Relaxed structures: Na2FeBr4

The amount of Cl in Na2FeBr4 was varied, by putting it in place of one Br atom (5-fold site) in cells of 28, 14 and 7 atoms. In each cell the atoms and the lattice relaxed.

Na2FeBr4 (Cmmm), spin-polarized, relaxed in optB86b-vdW+U (VASP):
{"group": "Cmmm", "cell": {"a": 8.45, "b": 11.539, "c": 3.994}, "sites": [["Br", "4g", 0.218, 0.5, 0], ["Br", "4j", 0, 0.2703, 0.5], ["Fe", "2c", 0, 0.5, 0.5], ["Na", "4e", 0.25, 0.25, 0]]}

Na2FeBr4 (Cmmm), spin-polarized, relaxed in r2SCAN+rVV10 (our DFT code) (doubtful: the cells may be in different spin or electronic states, so their differences needn't come from the stated change):
{"group": "Cmmm", "cell": {"a": 8.379, "b": 11.577, "c": 3.928}, "sites": [["Br", "4g", 0.2154, 0.5, 0], ["Br", "4j", 0, 0.2706, 0.5], ["Fe", "2c", 0, 0.5, 0.5], ["Na", "4e", 0.25, 0.25, 0]]}

Cl substituting for Br (5-fold site) in Na2FeBr4 (Cmmm), 6.25% Cl, spin-polarized, relaxed in HSE06 (our DFT code):
{"group": "Imm2", "cell": {"a": 8.582, "b": 16.025, "c": 11.673}, "sites": [["Br", "2a", 0, 0, 0.2741], ["Br", "2a", 0, 0, 0.7252], ["Br", "2b", 0, 0.5, 0.7238], ["Br", "4d", 0, 0.2484, 0.725], ["Br", "4d", 0, 0.2506, 0.2746], ["Br", "8e", 0.2109, 0.375, 0.4993], ["Br", "8e", 0.2111, 0.1247, 0.4998], ["Cl", "2b", 0, 0.5, 0.2858], ["Fe", "2a", 0, 0, 0.4992], ["Fe", "2b", 0, 0.5, 0.4975], ["Fe", "4d", 0, 0.2503, 0.5008], ["Na", "8e", 0.2436, 0.3783, 0.2496], ["Na", "8e", 0.2489, 0.3744, 0.7497]]}

Cl substituting for Br (5-fold site) in Na2FeBr4 (Cmmm), 6.25% Cl, spin-polarized, relaxed in PBEsol (our DFT code):
{"group": "Imm2", "cell": {"a": 8.514, "b": 15.445, "c": 11.635}, "sites": [["Br", "2a", 0, 0, 0.2756], ["Br", "2a", 0, 0, 0.7236], ["Br", "2b", 0, 0.5, 0.7225], ["Br", "4d", 0, 0.2477, 0.7238], ["Br", "4d", 0, 0.2505, 0.276], ["Br", "8e", 0.2094, 0.3748, 0.4994], ["Br", "8e", 0.2101, 0.1247, 0.4997], ["Cl", "2b", 0, 0.5, 0.2867], ["Fe", "2a", 0, 0, 0.4992], ["Fe", "2b", 0, 0.5, 0.4979], ["Fe", "4d", 0, 0.2498, 0.5009], ["Na", "8e", 0.2429, 0.3786, 0.2496], ["Na", "8e", 0.2488, 0.3742, 0.7496]]}

Cl substituting for Br (5-fold site) in Na2FeBr4 (Cmmm), 6.25% Cl, spin-polarized, relaxed in r2SCAN (our DFT code):
{"group": "Imm2", "cell": {"a": 8.467, "b": 15.937, "c": 11.553}, "sites": [["Br", "2a", 0, 0, 0.2724], ["Br", "2a", 0, 0, 0.7265], ["Br", "2b", 0, 0.5, 0.7255], ["Br", "4d", 0, 0.2481, 0.7265], ["Br", "4d", 0, 0.2507, 0.2732], ["Br", "8e", 0.2132, 0.375, 0.4994], ["Br", "8e", 0.2136, 0.1247, 0.4997], ["Cl", "2b", 0, 0.5, 0.2847], ["Fe", "2a", 0, 0, 0.499], ["Fe", "2b", 0, 0.5, 0.498], ["Fe", "4d", 0, 0.2502, 0.5009], ["Na", "8e", 0.2433, 0.3785, 0.2495], ["Na", "8e", 0.249, 0.3743, 0.7496]]}

Cl substituting for Br (5-fold site) in Na2FeBr4 (Cmmm), 6.25% Cl, spin-polarized, relaxed in r2SCAN+rVV10 (our DFT code) (doubtful: the cells may be in different spin or electronic states, so their differences needn't come from the stated change):
{"group": "Imm2", "cell": {"a": 8.318, "b": 15.775, "c": 11.478}, "sites": [["Br", "2a", 0, 0, 0.2671], ["Br", "2a", 0, 0, 0.7318], ["Br", "2b", 0, 0.5, 0.7267], ["Br", "4d", 0, 0.248, 0.7275], ["Br", "4d", 0, 0.2509, 0.2722], ["Br", "8e", 0.2171, 0.3744, 0.4995], ["Br", "8e", 0.2181, 0.1232, 0.4996], ["Cl", "2b", 0, 0.5, 0.2839], ["Fe", "2a", 0, 0, 0.499], ["Fe", "2b", 0, 0.5, 0.4984], ["Fe", "4d", 0, 0.2501, 0.5009], ["Na", "8e", 0.2443, 0.3794, 0.2501], ["Na", "8e", 0.2495, 0.1251, 0.2488]]}

Cl substituting for Br (5-fold site) in Na2FeBr4 (Cmmm), 12.5% Cl, spin-polarized, relaxed in HSE06 (our DFT code) (doubtful: the cells may be in different spin or electronic states, so their differences needn't come from the stated change):
14
Lattice="0 0 -7.9251 -4.2401 -5.8816 -3.9626 -4.2401 5.8816 3.9626" pbc="T T T"
Na -6.317 -2.947 -7.885
Na -2.164 -2.947 -7.885
Cl -4.24 -2.47 -5.944
Fe -4.24 -0.014 -5.944
Br -4.24 2.588 -5.944
Na -6.317 -2.947 -4.003
Na -2.164 -2.947 -4.003
Br -6.063 -0.011 -3.925
Br -2.417 -0.011 -3.925
Br -4.24 -2.707 -1.981
Fe -4.24 -0.011 -1.981
Br -4.24 2.68 -1.981
Br -6.063 -0.011 -0.037
Br -2.417 -0.011 -0.037

Cl substituting for Br (5-fold site) in Na2FeBr4 (Cmmm), 12.5% Cl, spin-polarized, relaxed in PBEsol (our DFT code):
14
Lattice="0 0 -7.7 -4.2152 -5.8191 -3.85 -4.2152 5.8191 3.85" pbc="T T T"
Na -6.273 -2.918 -7.655
Na -2.158 -2.918 -7.655
Cl -4.215 -2.467 -5.775
Fe -4.215 -0.006 -5.775
Br -4.215 2.583 -5.775
Na -6.273 -2.918 -3.895
Na -2.158 -2.918 -3.895
Br -6.004 -0.01 -3.842
Br -2.426 -0.01 -3.842
Br -4.215 -2.629 -1.925
Fe -4.215 -0.009 -1.925
Br -4.215 2.604 -1.925
Br -6.004 -0.01 -0.008
Br -2.426 -0.01 -0.008

Cl substituting for Br (5-fold site) in Na2FeBr4 (Cmmm), 12.5% Cl, spin-polarized, relaxed in r2SCAN (our DFT code) (doubtful: the cells may be in different spin or electronic states, so their differences needn't come from the stated change):
14
Lattice="0 0 -7.8592 -4.1894 -5.8238 -3.9296 -4.1894 5.8238 3.9296" pbc="T T T"
Na -6.237 -2.92 -7.815
Na -2.142 -2.92 -7.815
Cl -4.189 -2.456 -5.894
Fe -4.189 -0.007 -5.894
Br -4.189 2.578 -5.894
Na -6.237 -2.92 -3.974
Na -2.142 -2.92 -3.974
Br -6.014 -0.011 -3.893
Br -2.364 -0.011 -3.893
Br -4.189 -2.702 -1.965
Fe -4.189 -0.013 -1.965
Br -4.189 2.676 -1.965
Br -6.014 -0.011 -0.036
Br -2.364 -0.011 -0.036

Cl substituting for Br (5-fold site) in Na2FeBr4 (Cmmm), 12.5% Cl, spin-polarized, relaxed in r2SCAN+rVV10 (our DFT code) (doubtful: the cells may be in different spin or electronic states, so their differences needn't come from the stated change):
14
Lattice="0 0 -7.8351 -4.1194 -5.7575 -3.9176 -4.1194 5.7575 3.9176" pbc="T T T"
Na -6.13 -2.89 -7.789
Na -2.109 -2.89 -7.789
Cl -4.119 -2.458 -5.876
Fe -4.119 -0.001 -5.876
Br -4.119 2.587 -5.876
Na -6.13 -2.89 -3.964
Na -2.109 -2.89 -3.964
Br -5.934 -0.011 -3.889
Br -2.304 -0.011 -3.889
Br -4.119 -2.693 -1.959
Fe -4.119 -0.01 -1.959
Br -4.119 2.665 -1.959
Br -5.934 -0.011 -0.029
Br -2.304 -0.011 -0.029

Cl substituting for Br (5-fold site) in Na2FeBr4 (Cmmm), 25% Cl, spin-polarized, relaxed in HSE06 (our DFT code) (doubtful):
7
Lattice="0 0 3.9672 4.1638 -5.8399 0 4.1638 5.8399 0" pbc="T T T"
Na 2.172 -2.936 0
Na 6.156 -2.936 0
Br 2.345 -0.02 0
Br 5.983 -0.02 0
Cl 4.164 -2.511 1.984
Fe 4.164 -0.021 1.984
Br 4.164 2.605 1.984

Cl substituting for Br (5-fold site) in Na2FeBr4 (Cmmm), 25% Cl, spin-polarized, relaxed in PBEsol (our DFT code):
7
Lattice="0 0 3.8216 4.1248 -5.8278 0 4.1248 5.8278 0" pbc="T T T"
Na 2.162 -2.932 0
Na 6.087 -2.932 0
Br 2.329 -0.021 0
Br 5.921 -0.021 0
Cl 4.125 -2.492 1.911
Fe 4.125 -0.013 1.911
Br 4.125 2.583 1.911

Cl substituting for Br (5-fold site) in Na2FeBr4 (Cmmm), 25% Cl, spin-polarized, relaxed in r2SCAN (our DFT code):
7
Lattice="0 0 3.9446 4.1066 -5.7828 0 4.1066 5.7828 0" pbc="T T T"
Na 2.148 -2.911 0
Na 6.065 -2.911 0
Br 2.291 -0.021 0
Br 5.923 -0.021 0
Cl 4.107 -2.498 1.972
Fe 4.107 -0.016 1.972
Br 4.107 2.596 1.972

Cl substituting for Br (5-fold site) in Na2FeBr4 (Cmmm), 25% Cl, spin-polarized, relaxed in optB86b-vdW+U (VASP):
7
Lattice="0 0 3.9388 4.0604 -5.7801 0 4.0604 5.7801 0" pbc="T T T"
Na 2.129 -2.916 0
Na 5.992 -2.916 0
Br 2.205 -0.022 0
Br 5.916 -0.022 0
Cl 4.06 -2.52 1.969
Fe 4.06 -0.011 1.969
Br 4.06 2.627 1.969

Cl substituting for Br (5-fold site) in Na2FeBr4 (Cmmm), 25% Cl, spin-polarized, relaxed in r2SCAN+rVV10 (our DFT code) (doubtful: the cells may be in different spin or electronic states, so their differences needn't come from the stated change):
7
Lattice="0 0 3.874 4.0234 -5.8021 0 4.0234 5.8021 0" pbc="T T T"
Na 2.11 -2.924 0
Na 5.936 -2.924 0
Br 2.207 -0.023 0
Br 5.84 -0.023 0
Cl 4.023 -2.536 1.937
Fe 4.023 -0.007 1.937
Br 4.023 2.634 1.937
